Computed properties of Li5SbO (F-43m)

Li5SbO was modelled from Li5BiO (F-43m; itself a randomly generated crystal) by replacing Bi by Sb.

VASP relaxed the cell in PBEsol, with PBE PAW potentials (Li_sv, O, Sb), a 520 eV cutoff, Gaussian smearing of 0.02 eV. That geometry also served for the hybrid PBE0 (PySCF) and r2SCAN (VASP). A copy was also relaxed with the machine-learned potential MACE-MPA-0.

Computing times, on virtual CPUs of a shared server
Method | k-points | One run
PBEsol (VASP) | 6×6×6 | not given
r2SCAN (VASP) | 6×6×6 | not given
PBE0 (PySCF) | 3×3×3 | 23 min on 1 CPU
MACE-MPA-0 | n/a | under 1 s on 1 CPU
One run is the wall time to compute the 7-atom cell from scratch, at fixed geometry with those k-points, plus any analysis of its bands, orbitals and charges, which differs between methods.

A machine-learned potential finds that this structure, once disturbed, distorts and gains at least 227 meV per atom.

The crystal is cubic (F-43m). Its primitive cell in POSCAR format:
Li5SbO
1.0
0 3.8517 3.8517
3.8517 0 3.8517
3.8517 3.8517 0
Li O Sb
5 1 1
Direct
0.6219 0.126 0.126
0.126 0.126 0.6219
0.126 0.126 0.126
0.126 0.6219 0.126
0.75 0.75 0.75
0 0 0
0.5 0.5 0.5

Band gap (eV): PBEsol gives 0.83, PBE0 gives 2.04, r2SCAN gives 1.37
Formation energy (eV/atom): PBEsol gives −0.921, MACE-MPA-0 gives −0.883
Volume per atom (Å³): PBEsol gives 16.33, MACE-MPA-0 gives 17.15
Harmonic-mean electron mass (m_e): r2SCAN gives 0.202
Harmonic-mean hole mass (m_e): r2SCAN gives 0.34
Highest TO phonon at Γ (cm⁻¹): PBEsol gives 821, MACE-MPA-0 gives 775

In PBEsol the gap is direct; the valence edge is mainly Sb p; the conduction edge is mainly Sb s and Li s.

At 0 K, PBEsol finds it unstable, with imaginary vibration at the zone centre (down to 73i cm⁻¹).